Relaxed structures from a DFT study of these cases:
- the reaction Hf(OtBu)4 → Hf(OtBu)3* + OtBu* (Hf(OtBu)4 = tetrakis(tert-butoxo)hafnium) on bare W(110)
- the reaction Hf(OtBu)4 → C16H35HfO4* + H* (by C-H scission; Hf(OtBu)4 = tetrakis(tert-butoxo)hafnium) on bare W(110)
- tetrakis(tert-butoxo)hafnium adsorbed on bare W(110)

They can include metastable forms and reference structures, such as a clean host or a free molecule. Learned potentials proposed many of the starting structures, and made any amorphous part.

A slab (C16H36HfO4W84), relaxed in r2SCAN+rVV10 with the first 42 atoms held:
141
Lattice="12.9382 0 0 -5.9863 11.47 0 0 0 30" pbc="T T F"
W 3.862 0.273 6
W 11.586 0.819 6
W 6.373 1.366 6
W 1.159 1.912 6
W 8.883 2.458 6
W 3.669 3.004 6
W -1.545 3.55 6
W 6.18 4.096 6
W 0.966 4.643 6
W 8.69 5.189 6
W 3.476 5.735 6
W -1.738 6.281 6
W 5.986 6.827 6
W 0.772 7.374 6
W 8.497 7.92 6
W 3.283 8.466 6
W -1.931 9.012 6
W 5.793 9.558 6
W 0.579 10.104 6
W -4.635 10.651 6
W 3.09 11.197 6
W 0 0 8.235
W 7.724 0.546 8.235
W 2.51 1.092 8.235
W 10.235 1.639 8.235
W 5.021 2.185 8.235
W -0.193 2.731 8.235
W 7.531 3.277 8.235
W 2.317 3.823 8.235
W 10.042 4.37 8.235
W 4.828 4.916 8.235
W -0.386 5.462 8.235
W 7.338 6.008 8.235
W 2.124 6.554 8.235
W -3.09 7.1 8.235
W 4.635 7.647 8.235
W -0.579 8.193 8.235
W 7.145 8.739 8.235
W 1.931 9.285 8.235
W -3.283 9.832 8.235
W 4.442 10.378 8.235
W -0.772 10.924 8.235
W 5.971 6.837 10.437
W 3.864 0.275 10.473
W 11.59 0.813 10.467
W 6.386 1.39 10.496
W 1.165 1.908 10.468
W 8.893 2.479 10.5
W 3.673 3.006 10.473
W -1.541 3.549 10.47
W 6.182 4.099 10.481
W 0.97 4.64 10.474
W 8.701 5.183 10.505
W 3.471 5.737 10.469
W -1.75 6.265 10.502
W 0.766 7.377 10.475
W 8.494 7.916 10.474
W 3.271 8.474 10.473
W -1.945 8.988 10.496
W 5.788 9.56 10.466
W 0.575 10.107 10.471
W -4.633 10.645 10.472
W 3.083 11.203 10.472
W 7.728 0.537 12.643
W 2.515 1.09 12.623
W 10.243 1.6 12.599
W -0.168 2.715 12.606
W 2.33 3.824 12.628
W 4.812 4.931 12.621
W -0.348 5.466 12.614
W 7.293 6.044 12.605
W 2.129 6.558 12.634
W 4.638 7.647 12.611
W 7.126 8.742 12.623
W 1.936 9.288 12.629
W -3.292 9.839 12.646
W 4.444 10.373 12.636
W -0.77 10.929 12.602
W 6.957 11.446 12.612
W 5.017 2.188 12.664
W -0.574 8.199 12.653
W 7.516 3.316 12.841
W 10.12 4.322 12.791
W -3.12 7.1 12.837
H 5.288 1.605 14.725
H -0.404 2.47 14.836
H -0.973 8.897 14.788
H -2.968 9.954 14.828
O 10.192 4.27 14.905
H 7.421 0.635 14.997
O 7.492 3.417 14.993
O -3.124 7.061 14.969
H -0.178 4.979 15.053
Hf 8.381 5.398 15.075
H 10.908 1.759 15.164
H 4.899 3.275 15.362
C -1.251 2.428 15.547
H 4.757 6.318 15.451
H -4.465 9.213 15.511
C 5.388 2.324 15.573
H 6.163 8.444 15.621
H -0.569 7.403 15.697
C -1.156 8.316 15.716
C -3.404 9.379 15.675
C 7.589 1.185 15.938
C 6.854 2.517 15.938
C -1.794 3.802 15.896
C -2.651 8.073 15.899
C -0.648 4.786 16.029
H 8.663 1.315 16.066
H 4.843 1.828 16.381
H -0.82 1.956 16.435
O 7.206 6.161 16.419
H -0.989 5.724 16.453
C 4.802 6.236 16.541
H -0.778 8.961 16.514
H -3.277 10.056 16.525
H 7.209 0.535 16.731
H 0.136 4.371 16.668
C 6.167 8.31 16.707
H 4.701 5.183 16.81
H 3.949 6.777 16.957
C 6.116 6.824 17.05
H 5.295 8.829 17.112
H 7.064 8.774 17.121
H 9.732 2.838 17.218
C 10.408 3.69 17.228
C 6.89 3.137 17.332
H 6.303 4.05 17.349
C -2.923 7.577 17.319
H 9.836 4.598 17.443
H 8.955 7.364 17.448
H -2.356 6.671 17.533
H 7.9 3.382 17.649
H -1.816 3.551 18.042
H -2.622 8.335 18.043
H 6.469 2.434 18.054
C 6.244 6.637 18.562
H 6.209 5.581 18.832
H 7.189 7.052 18.918
H 5.43 7.151 19.077

A slab (C16H36HfO4W84), relaxed in r2SCAN+rVV10 with the first 42 atoms held:
141
Lattice="12.9382 0 0 -5.9863 11.47 0 0 0 30" pbc="T T F"
W 3.862 0.273 6
W 11.586 0.819 6
W 6.373 1.366 6
W 1.159 1.912 6
W 8.883 2.458 6
W 3.669 3.004 6
W -1.545 3.55 6
W 6.18 4.096 6
W 0.966 4.643 6
W 8.69 5.189 6
W 3.476 5.735 6
W -1.738 6.281 6
W 5.986 6.827 6
W 0.772 7.374 6
W 8.497 7.92 6
W 3.283 8.466 6
W -1.931 9.012 6
W 5.793 9.558 6
W 0.579 10.104 6
W -4.635 10.651 6
W 3.09 11.197 6
W 0 0 8.235
W 7.724 0.546 8.235
W 2.51 1.092 8.235
W 10.235 1.639 8.235
W 5.021 2.185 8.235
W -0.193 2.731 8.235
W 7.531 3.277 8.235
W 2.317 3.823 8.235
W 10.042 4.37 8.235
W 4.828 4.916 8.235
W -0.386 5.462 8.235
W 7.338 6.008 8.235
W 2.124 6.554 8.235
W -3.09 7.1 8.235
W 4.635 7.647 8.235
W -0.579 8.193 8.235
W 7.145 8.739 8.235
W 1.931 9.285 8.235
W -3.283 9.832 8.235
W 4.442 10.378 8.235
W -0.772 10.924 8.235
W 3.864 0.274 10.48
W 11.588 0.819 10.475
W 6.371 1.363 10.477
W 1.161 1.911 10.479
W 8.883 2.458 10.474
W 3.668 3.005 10.479
W -1.547 3.553 10.479
W 6.179 4.097 10.476
W 0.964 4.643 10.479
W 8.689 5.188 10.483
W 3.475 5.735 10.476
W -1.741 6.281 10.481
W 5.989 6.828 10.483
W 0.77 7.373 10.477
W 8.497 7.917 10.481
W 3.281 8.467 10.48
W -1.929 9.015 10.477
W 5.794 9.557 10.48
W 0.58 10.106 10.48
W -4.634 10.648 10.478
W 3.092 11.195 10.479
W -0.004 0.01 12.631
W 7.734 0.55 12.632
W 2.506 1.095 12.639
W 10.239 1.635 12.635
W 5.018 2.193 12.635
W -0.19 2.725 12.632
W 7.527 3.268 12.635
W 2.318 3.821 12.637
W 10.041 4.364 12.644
W 4.823 4.918 12.637
W 7.337 6.001 12.648
W 2.13 6.551 12.632
W -3.086 7.103 12.634
W 4.625 7.644 12.633
W -0.579 8.187 12.626
W 1.933 9.285 12.643
W -3.284 9.832 12.623
W 4.44 10.379 12.635
W -0.379 5.459 12.656
W 7.14 8.744 12.668
W -0.766 10.928 12.67
H 7.567 8.767 14.912
H -0.963 10.442 14.906
H -0.535 5.674 15.217
H 7.818 6.276 15.254
H 10.116 4.644 15.408
H 0.973 8.871 15.401
H 5.95 0.343 15.637
H 0.27 4.124 15.602
H 5.874 8.681 15.55
H 10.827 3.054 15.774
C 6.922 8.819 15.818
C -0.74 11.004 15.84
C -0.17 5.026 16.033
H 6.184 6.148 15.956
C 10.485 3.993 16.215
C 7.232 6.355 16.183
H 7.062 9.822 16.227
H 1.883 10.178 16.187
H -1.689 11.422 16.181
C 1.133 9.4 16.349
H 0.612 5.582 16.558
C 7.418 7.746 16.78
C -0.185 9.991 16.839
H 9.646 3.787 16.883
H 7.608 5.59 16.867
C -1.329 4.697 16.966
O -4.146 7.964 16.998
O -1.124 8.947 16.96
H 1.518 8.68 17.074
O -1.835 5.907 17.488
H -0.445 2.888 17.771
Hf -2.386 7.721 17.751
H 5.605 7.72 17.976
H 6.7 0.008 18.144
C -0.844 3.838 18.131
C 6.679 7.861 18.112
C -0.002 10.655 18.203
H 6.853 8.845 18.55
H -0.955 11.044 18.565
H -0.061 4.361 18.682
H -1.672 3.634 18.813
H 7.046 7.103 18.807
H 0.368 9.921 18.923
O -2.472 8.036 19.639
H -1.656 5.797 20.757
H -0.403 7.033 20.949
H 8.854 6.42 20.977
C -2.422 7.796 21.032
H 8.391 8.109 21.243
C -1.386 6.707 21.295
H -1.05 9.431 21.358
C -3.806 7.345 21.486
H -2.758 9.878 21.494
C -2.026 9.1 21.718
H -1.319 6.477 22.36
H 9.111 7.167 22.563
H -1.973 8.971 22.8

A slab (C16H36HfO4W84), relaxed in r2SCAN+rVV10 with the first 42 atoms held:
141
Lattice="12.9382 0 0 -5.9863 11.47 0 0 0 30" pbc="T T F"
W 3.862 0.273 6
W 11.586 0.819 6
W 6.373 1.366 6
W 1.159 1.912 6
W 8.883 2.458 6
W 3.669 3.004 6
W -1.545 3.55 6
W 6.18 4.096 6
W 0.966 4.643 6
W 8.69 5.189 6
W 3.476 5.735 6
W -1.738 6.281 6
W 5.986 6.827 6
W 0.772 7.374 6
W 8.497 7.92 6
W 3.283 8.466 6
W -1.931 9.012 6
W 5.793 9.558 6
W 0.579 10.104 6
W -4.635 10.651 6
W 3.09 11.197 6
W 0 0 8.235
W 7.724 0.546 8.235
W 2.51 1.092 8.235
W 10.235 1.639 8.235
W 5.021 2.185 8.235
W -0.193 2.731 8.235
W 7.531 3.277 8.235
W 2.317 3.823 8.235
W 10.042 4.37 8.235
W 4.828 4.916 8.235
W -0.386 5.462 8.235
W 7.338 6.008 8.235
W 2.124 6.554 8.235
W -3.09 7.1 8.235
W 4.635 7.647 8.235
W -0.579 8.193 8.235
W 7.145 8.739 8.235
W 1.931 9.285 8.235
W -3.283 9.832 8.235
W 4.442 10.378 8.235
W -0.772 10.924 8.235
W 3.46 5.744 10.437
W 3.876 0.298 10.496
W 11.593 0.816 10.468
W 6.383 1.387 10.5
W 1.162 1.914 10.473
W 8.887 2.457 10.469
W 3.671 3.007 10.48
W -1.54 3.548 10.475
W 6.19 4.091 10.505
W 0.961 4.645 10.469
W 8.678 5.173 10.502
W -1.745 6.284 10.475
W 5.984 6.824 10.474
W 0.761 7.381 10.473
W 8.483 7.897 10.495
W 3.278 8.467 10.467
W -1.936 9.014 10.471
W 5.795 9.553 10.472
W 0.572 10.11 10.472
W -4.633 10.653 10.473
W 3.093 11.191 10.468
W 7.732 0.508 12.599
W 10.259 1.622 12.606
W -0.18 2.733 12.629
W 2.302 3.838 12.621
W 10.081 4.373 12.614
W 4.781 4.951 12.604
W -0.381 5.466 12.634
W 2.128 6.555 12.612
W 4.616 7.648 12.623
W -0.574 8.195 12.63
W 7.136 8.747 12.645
W 1.934 9.28 12.638
W -3.28 9.837 12.602
W 4.446 10.354 12.612
W -0.769 10.915 12.642
W -5.982 11.468 12.623
W 2.507 1.095 12.665
W -3.086 7.107 12.654
W 5.006 2.224 12.84
W 7.608 3.231 12.79
W 7.309 6.008 12.836
H 2.776 0.512 14.724
H 10.017 1.377 14.838
H -3.489 7.811 14.781
H 7.453 8.863 14.821
O 7.679 3.181 14.901
O 4.979 2.328 14.992
O 7.301 5.97 14.969
H -1.074 11.015 15.001
H 10.254 3.88 15.053
Hf 5.865 4.309 15.073
H 8.392 0.669 15.172
H 2.388 2.185 15.356
H 2.237 5.25 15.461
H 5.959 8.12 15.507
C 2.875 1.234 15.57
C 9.171 1.34 15.55
H 3.646 7.372 15.644
H -3.081 6.316 15.687
C -3.669 7.228 15.709
C 7.02 8.288 15.67
C 5.077 0.096 15.942
C 4.341 1.428 15.939
C 8.629 2.715 15.895
C 7.775 6.983 15.896
C 9.777 3.697 16.027
H 6.15 0.228 16.073
H 2.328 0.741 16.379
H 9.604 0.872 16.44
H 9.435 4.64 16.44
O 4.692 5.078 16.415
H -3.288 7.872 16.507
H 7.146 8.968 16.517
C 2.289 5.157 16.551
H 10.554 3.286 16.676
C 3.658 7.227 16.728
H -1.291 10.917 16.735
H 2.189 4.101 16.808
H 1.438 5.693 16.978
C 3.607 5.737 17.058
H 2.789 7.742 17.146
H 4.558 7.685 17.142
H 7.209 1.758 17.214
C 7.89 2.607 17.225
C 4.372 2.051 17.331
H 3.778 2.959 17.345
C 7.507 6.491 17.317
H 7.321 3.518 17.438
H 6.447 6.276 17.449
H 8.076 5.587 17.534
H 5.38 2.304 17.648
H 8.6 2.465 18.042
H 7.806 7.252 18.039
H 3.956 1.347 18.054
C 3.744 5.537 18.568
H 3.69 4.48 18.831
H 4.7 5.93 18.919
H 2.944 6.063 19.094

A slab (C16H36HfO4W84), relaxed in r2SCAN+rVV10 with the first 42 atoms held:
141
Lattice="12.9382 0 0 -5.9863 11.47 0 0 0 30" pbc="T T F"
W 3.862 0.273 6
W 11.586 0.819 6
W 6.373 1.366 6
W 1.159 1.912 6
W 8.883 2.458 6
W 3.669 3.004 6
W -1.545 3.55 6
W 6.18 4.096 6
W 0.966 4.643 6
W 8.69 5.189 6
W 3.476 5.735 6
W -1.738 6.281 6
W 5.986 6.827 6
W 0.772 7.374 6
W 8.497 7.92 6
W 3.283 8.466 6
W -1.931 9.012 6
W 5.793 9.558 6
W 0.579 10.104 6
W -4.635 10.651 6
W 3.09 11.197 6
W 0 0 8.235
W 7.724 0.546 8.235
W 2.51 1.092 8.235
W 10.235 1.639 8.235
W 5.021 2.185 8.235
W -0.193 2.731 8.235
W 7.531 3.277 8.235
W 2.317 3.823 8.235
W 10.042 4.37 8.235
W 4.828 4.916 8.235
W -0.386 5.462 8.235
W 7.338 6.008 8.235
W 2.124 6.554 8.235
W -3.09 7.1 8.235
W 4.635 7.647 8.235
W -0.579 8.193 8.235
W 7.145 8.739 8.235
W 1.931 9.285 8.235
W -3.283 9.832 8.235
W 4.442 10.378 8.235
W -0.772 10.924 8.235
W 3.869 0.297 10.499
W 11.594 0.816 10.47
W 6.374 1.37 10.476
W 1.176 1.928 10.499
W 8.885 2.45 10.464
W 3.662 2.992 10.511
W -1.54 3.554 10.461
W 6.165 4.082 10.494
W 0.969 4.646 10.475
W 8.683 5.189 10.466
W 3.47 5.715 10.493
W -1.749 6.287 10.462
W 5.982 6.82 10.481
W 0.764 7.372 10.464
W 8.494 7.92 10.479
W 3.287 8.46 10.466
W -1.938 9.017 10.47
W 5.795 9.556 10.479
W 0.58 10.111 10.461
W -4.623 10.671 10.498
W 3.1 11.19 10.463
W 7.757 0.522 12.618
W 10.254 1.637 12.615
W -0.228 2.718 12.593
W 7.57 3.301 12.623
W 10.02 4.37 12.607
W -0.423 5.479 12.618
W 7.321 6.012 12.644
W 2.128 6.6 12.622
W -3.112 7.107 12.626
W 4.646 7.633 12.643
W -0.59 8.21 12.614
W 7.137 8.727 12.642
W 1.941 9.266 12.606
W 4.458 10.361 12.627
W -0.768 10.887 12.593
W 4.807 4.882 12.683
W -3.291 9.827 12.652
W 6.951 11.461 12.653
W 2.519 1.107 12.826
W 5.116 2.148 12.788
W 2.241 3.89 12.788
H 8.159 0.775 14.607
H -0.377 5.965 14.603
H 7.927 2.992 14.92
H 1.698 6.776 14.917
O 2.572 1.197 14.982
O 5.37 1.818 14.959
O 1.831 3.966 14.959
H -0.791 4.191 14.984
H -3.7 9.872 14.956
H -5.75 11.107 14.951
H 0.789 11.062 14.991
Hf 3.666 3 15.21
C 7.373 0.439 15.338
C -0.316 5.111 15.334
C 0.52 0.224 15.844
H 0.078 1.219 15.777
C 6.521 1.6 15.817
C 1.106 4.889 15.816
C -3.314 10.399 15.847
H -2.228 10.475 15.779
C 7.361 2.863 15.86
C 1.841 6.216 15.858
C 2.031 0.3 15.99
H 6.748 3.745 16.013
H 2.906 6.077 16.013
H 8.013 0.072 16.146
H -0.939 5.508 16.14
H 6.331 5.699 16.334
H 4.833 6.609 16.332
H 8.126 2.799 16.639
H 1.431 6.866 16.635
H -3.58 9.758 16.692
H 7.029 11.157 16.688
O 4.283 4.017 16.781
C 5.532 6.073 16.976
H 5.485 0.238 17.122
H 0.372 3.344 17.121
C 5.981 1.209 17.191
C 1.006 4.231 17.189
C 2.375 0.877 17.358
H 3.454 0.949 17.49
H 1.929 1.861 17.488
H 5.281 1.954 17.558
H 1.989 3.951 17.557
C 4.842 4.938 17.73
H 5.965 6.787 17.68
H 6.798 1.125 17.91
H 0.555 4.918 17.908
H 1.988 0.231 18.148
H 6.685 3.815 18.096
H 2.997 6.058 18.096
C 5.843 4.227 18.644
C 3.749 5.5 18.644
H 5.354 3.422 19.196
H 3.259 4.694 19.195
H 6.232 4.943 19.371
H 4.206 6.173 19.372

A slab (C16H36HfO4W84), relaxed in r2SCAN+rVV10 with the first 42 atoms held:
141
Lattice="12.9382 0 0 -5.9863 11.47 0 0 0 30" pbc="T T F"
W 3.862 0.273 6
W 11.586 0.819 6
W 6.373 1.366 6
W 1.159 1.912 6
W 8.883 2.458 6
W 3.669 3.004 6
W -1.545 3.55 6
W 6.18 4.096 6
W 0.966 4.643 6
W 8.69 5.189 6
W 3.476 5.735 6
W -1.738 6.281 6
W 5.986 6.827 6
W 0.772 7.374 6
W 8.497 7.92 6
W 3.283 8.466 6
W -1.931 9.012 6
W 5.793 9.558 6
W 0.579 10.104 6
W -4.635 10.651 6
W 3.09 11.197 6
W 0 0 8.235
W 7.724 0.546 8.235
W 2.51 1.092 8.235
W 10.235 1.639 8.235
W 5.021 2.185 8.235
W -0.193 2.731 8.235
W 7.531 3.277 8.235
W 2.317 3.823 8.235
W 10.042 4.37 8.235
W 4.828 4.916 8.235
W -0.386 5.462 8.235
W 7.338 6.008 8.235
W 2.124 6.554 8.235
W -3.09 7.1 8.235
W 4.635 7.647 8.235
W -0.579 8.193 8.235
W 7.145 8.739 8.235
W 1.931 9.285 8.235
W -3.283 9.832 8.235
W 4.442 10.378 8.235
W -0.772 10.924 8.235
W 3.86 0.273 10.476
W 11.587 0.817 10.481
W 6.37 1.367 10.48
W 1.16 1.915 10.478
W 8.884 2.455 10.481
W 3.67 3.005 10.48
W -1.545 3.548 10.479
W 6.181 4.094 10.478
W 0.968 4.644 10.48
W 8.692 5.187 10.477
W 3.475 5.733 10.475
W -1.737 6.282 10.479
W 5.989 6.829 10.475
W 0.77 7.376 10.48
W 8.496 7.922 10.481
W 3.282 8.466 10.474
W -1.933 9.013 10.479
W 5.794 9.557 10.48
W 0.578 10.105 10.478
W -4.638 10.649 10.482
W 3.092 11.197 10.481
W -0.004 0.007 12.631
W 7.717 0.543 12.638
W 2.507 1.091 12.623
W 5.021 2.185 12.644
W -0.195 2.735 12.628
W 7.53 3.275 12.636
W 10.041 4.373 12.636
W 4.837 4.922 12.628
W -0.388 5.465 12.638
W 7.344 6 12.634
W 2.121 6.564 12.634
W -3.084 7.092 12.629
W 4.623 7.64 12.633
W -0.576 8.192 12.639
W 1.929 9.289 12.642
W 4.435 10.371 12.63
W -0.765 10.922 12.632
W 10.232 1.638 12.666
W 2.321 3.829 12.666
W 7.137 8.734 12.661
W -3.274 9.833 12.659
H 7.041 9.294 14.93
H 10.682 1.582 15.004
H 2.175 3.404 15.024
H -3.527 10.197 14.994
H 4.136 1.857 15.458
H -1.653 3.961 15.565
H 3.115 4.847 15.553
H 7.602 7.722 15.621
H 9.041 1.801 15.709
H -2.921 8.652 15.692
C 10.071 1.513 15.926
C 2.47 4.032 15.889
C 7.245 8.725 15.862
C -3.348 9.628 15.928
H 5.129 3.242 15.961
H 10.096 0.466 16.24
C 4.417 2.489 16.31
H 9.697 4.227 16.304
H 1.549 4.451 16.3
H 6.289 8.656 16.384
C 10.714 3.873 16.494
H -2.621 10.21 16.499
C -4.673 9.516 16.674
C 3.172 3.136 16.906
O -5.184 10.814 16.871
C 10.712 2.424 16.968
H 4.908 1.855 17.052
O -0.886 2.013 17.142
H -1.761 4.517 17.245
O 2.277 2.112 17.283
Hf 0.705 1.089 17.699
H 4.23 4.751 17.898
H -4.078 7.833 17.914
C -4.458 8.85 18.033
C 3.532 3.948 18.149
H 8.939 2.601 18.206
C 9.982 2.29 18.302
H 10.007 1.254 18.645
H 2.633 4.39 18.582
H 7.538 8.813 18.583
H -3.739 9.425 18.619
H 3.996 3.3 18.895
H 10.466 2.916 19.054
O 0.653 0.834 19.594
H 2.853 1.571 20.844
H 1.662 2.877 20.924
C 0.809 0.895 20.997
H -3.871 10.646 21.04
H -0.782 2.337 21.219
H 7.349 10.257 21.221
H 11.629 0.651 21.333
C 1.921 1.891 21.313
C -4.809 10.97 21.493
C -0.516 1.35 21.601
H 2.081 1.972 22.389
H -4.692 10.961 22.578
H -0.45 1.404 22.689

A slab (C16H36HfO4W84), relaxed in r2SCAN+rVV10 with the first 42 atoms held:
141
Lattice="12.9382 0 0 -5.9863 11.47 0 0 0 30" pbc="T T F"
W 3.862 0.273 6
W 11.586 0.819 6
W 6.373 1.366 6
W 1.159 1.912 6
W 8.883 2.458 6
W 3.669 3.004 6
W -1.545 3.55 6
W 6.18 4.096 6
W 0.966 4.643 6
W 8.69 5.189 6
W 3.476 5.735 6
W -1.738 6.281 6
W 5.986 6.827 6
W 0.772 7.374 6
W 8.497 7.92 6
W 3.283 8.466 6
W -1.931 9.012 6
W 5.793 9.558 6
W 0.579 10.104 6
W -4.635 10.651 6
W 3.09 11.197 6
W 0 0 8.235
W 7.724 0.546 8.235
W 2.51 1.092 8.235
W 10.235 1.639 8.235
W 5.021 2.185 8.235
W -0.193 2.731 8.235
W 7.531 3.277 8.235
W 2.317 3.823 8.235
W 10.042 4.37 8.235
W 4.828 4.916 8.235
W -0.386 5.462 8.235
W 7.338 6.008 8.235
W 2.124 6.554 8.235
W -3.09 7.1 8.235
W 4.635 7.647 8.235
W -0.579 8.193 8.235
W 7.145 8.739 8.235
W 1.931 9.285 8.235
W -3.283 9.832 8.235
W 4.442 10.378 8.235
W -0.772 10.924 8.235
W 5.955 6.828 10.444
W 3.87 0.275 10.475
W 11.589 0.81 10.473
W 6.392 1.382 10.48
W 1.161 1.904 10.461
W 8.899 2.48 10.497
W 3.678 3.012 10.486
W -1.545 3.542 10.472
W 6.178 4.095 10.496
W 0.968 4.642 10.469
W 8.707 5.188 10.49
W 3.469 5.742 10.471
W -1.747 6.264 10.496
W 0.768 7.378 10.471
W 8.494 7.919 10.471
W 3.27 8.472 10.473
W -1.943 8.99 10.491
W 5.788 9.558 10.472
W 0.575 10.101 10.466
W -4.636 10.644 10.477
W 3.089 11.207 10.477
W 7.719 0.557 12.615
W 2.495 1.092 12.639
W -0.156 2.703 12.595
W 2.302 3.828 12.608
W -0.362 5.451 12.599
W 7.278 6.059 12.58
W 2.133 6.557 12.629
W 4.638 7.627 12.623
W -0.571 8.193 12.648
W 7.127 8.742 12.633
W 1.932 9.293 12.623
W -3.303 9.816 12.644
W 4.442 10.36 12.636
W -0.773 10.934 12.618
W 6.963 11.444 12.632
W 10.259 1.604 12.657
W 5.004 2.225 12.71
W 4.836 4.9 12.728
W 7.536 3.315 12.767
W 10.092 4.344 12.792
W -3.111 7.108 12.822
H 4.188 0.815 13.727
H 11.089 1.718 14.689
C 5.023 3.311 14.686
H 4.902 4.446 14.767
H -0.672 8.626 14.772
H -2.603 9.847 14.824
O 10.02 4.308 14.895
O -3.116 7.081 14.932
H 6.807 1.015 14.962
O 7.415 3.573 14.965
H -0.347 3.673 15.146
Hf 8.288 5.546 15.067
H 9.339 1.804 15.235
H 4.115 2.968 15.195
H -0.565 6.942 15.447
H 4.888 7.403 15.415
C 10.38 1.985 15.509
C 6.236 3.024 15.6
C -0.943 7.949 15.616
H -4.083 9.373 15.719
C -2.999 9.367 15.742
C 6.475 1.539 15.864
C 10.58 3.435 15.915
C -2.443 7.956 15.875
H 6.715 9.047 15.88
C -0.889 3.771 16.096
H 5.553 1.052 16.194
H 10.653 1.297 16.314
H -0.765 4.801 16.439
O 7.191 6.482 16.372
C 4.864 7.143 16.478
H -0.403 8.39 16.459
H 7.234 1.418 16.641
H 4.481 6.126 16.567
H -2.651 10.006 16.558
H -0.424 3.1 16.821
H 5.828 4.732 16.862
C 6.671 8.767 16.937
C 5.997 3.668 16.964
H 4.161 7.817 16.973
H 8.789 3.319 17.117
C 6.261 7.304 17.074
C 9.813 3.675 17.214
C -2.685 7.415 17.282
H 5.116 3.212 17.421
H -2.139 6.481 17.419
H 7.641 8.947 17.402
H 5.935 9.411 17.424
H 9.802 4.733 17.484
H -3.747 7.242 17.454
H 6.84 3.516 17.641
H 10.287 3.131 18.034
H -2.319 8.125 18.025
C 6.278 6.9 18.549
H 5.961 5.865 18.679
H 7.287 7.006 18.955
H 5.607 7.539 19.126

A slab (C16H36HfO4W84), relaxed in r2SCAN+rVV10 with the first 42 atoms held:
141
Lattice="12.9382 0 0 -5.9863 11.47 0 0 0 30" pbc="T T F"
W 3.862 0.273 6
W 11.586 0.819 6
W 6.373 1.366 6
W 1.159 1.912 6
W 8.883 2.458 6
W 3.669 3.004 6
W -1.545 3.55 6
W 6.18 4.096 6
W 0.966 4.643 6
W 8.69 5.189 6
W 3.476 5.735 6
W -1.738 6.281 6
W 5.986 6.827 6
W 0.772 7.374 6
W 8.497 7.92 6
W 3.283 8.466 6
W -1.931 9.012 6
W 5.793 9.558 6
W 0.579 10.104 6
W -4.635 10.651 6
W 3.09 11.197 6
W 0 0 8.235
W 7.724 0.546 8.235
W 2.51 1.092 8.235
W 10.235 1.639 8.235
W 5.021 2.185 8.235
W -0.193 2.731 8.235
W 7.531 3.277 8.235
W 2.317 3.823 8.235
W 10.042 4.37 8.235
W 4.828 4.916 8.235
W -0.386 5.462 8.235
W 7.338 6.008 8.235
W 2.124 6.554 8.235
W -3.09 7.1 8.235
W 4.635 7.647 8.235
W -0.579 8.193 8.235
W 7.145 8.739 8.235
W 1.931 9.285 8.235
W -3.283 9.832 8.235
W 4.442 10.378 8.235
W -0.772 10.924 8.235
W 3.871 0.288 10.497
W 11.59 0.818 10.476
W 6.37 1.364 10.481
W 1.161 1.909 10.479
W 8.89 2.453 10.461
W 3.669 3.001 10.482
W -1.541 3.55 10.475
W 6.171 4.084 10.485
W 0.968 4.64 10.476
W 8.697 5.196 10.479
W 3.47 5.737 10.462
W -1.736 6.272 10.465
W 5.988 6.836 10.478
W 0.769 7.374 10.477
W 8.493 7.913 10.496
W 3.279 8.468 10.474
W -1.938 9.009 10.488
W 5.782 9.556 10.462
W 0.576 10.104 10.478
W -4.634 10.642 10.486
W 3.086 11.199 10.474
W 12.924 0.008 12.624
W 7.736 0.54 12.629
W 2.489 1.076 12.649
W 10.228 1.636 12.626
W -0.195 2.739 12.639
W 7.572 3.247 12.618
W 2.306 3.829 12.63
W 10.046 4.392 12.642
W 4.783 4.936 12.624
W -0.396 5.47 12.638
W 2.123 6.547 12.626
W 4.652 7.661 12.64
W -0.567 8.185 12.629
W 1.939 9.287 12.637
W 4.451 10.373 12.633
W -0.774 10.895 12.645
W 7.279 5.908 12.698
W -3.097 7.072 12.672
W 7.121 8.716 12.665
W -3.265 9.863 12.663
W 5.02 2.179 12.838
O -4.125 8.474 14.066
O 5.058 2.232 15.024
H 2.83 0.659 15.065
H -0.982 10.959 15.073
Hf 6.134 3.965 15.171
H 10.225 3.554 15.387
H 7.035 7.05 15.433
H 3.905 7.445 15.38
H 8.617 6.233 15.478
C -4.216 8.388 15.557
H 6.882 9.518 15.613
H -2.217 7.585 15.694
H -4.596 10.509 15.704
H 2.448 5.429 15.779
H -2.305 9.348 15.788
H 6.405 0.186 15.917
H 9.072 1.357 15.879
C 8.04 7.074 15.872
C 5.327 0.034 15.975
C 3.094 1.212 15.982
H 2.607 2.187 15.959
C 7.895 9.568 16.025
C 4.599 1.359 16.094
C -2.799 8.424 16.087
O 7.704 3.575 16.199
O 5.04 5.184 16.164
C 10.075 3.853 16.43
C 4.221 7.418 16.429
H 10 4.941 16.475
H 5.229 7.826 16.502
H 2.703 0.635 16.824
C 2.758 5.429 16.827
H -0.885 10.861 16.828
C 8.96 1.673 16.92
C 8.821 3.191 16.989
H 10.958 3.545 16.994
C 4.173 5.987 16.951
H 7.938 6.945 16.952
H 3.544 8.061 16.996
H 7.828 9.558 17.115
H 2.712 4.404 17.2
H -2.812 8.363 17.178
H 8.078 1.183 17.339
C 4.948 2.023 17.422
H 2.052 6.035 17.398
H 9.836 1.34 17.48
H 6.026 2.165 17.513
H 4.456 2.993 17.506
H 4.615 1.395 18.25
C 8.565 3.658 18.42
H 8.44 4.742 18.443
C 4.666 5.933 18.395
H 5.694 6.298 18.453
H 7.657 3.2 18.817
H 4.644 4.908 18.772
H 4.039 6.552 19.04
H 9.401 3.39 19.069
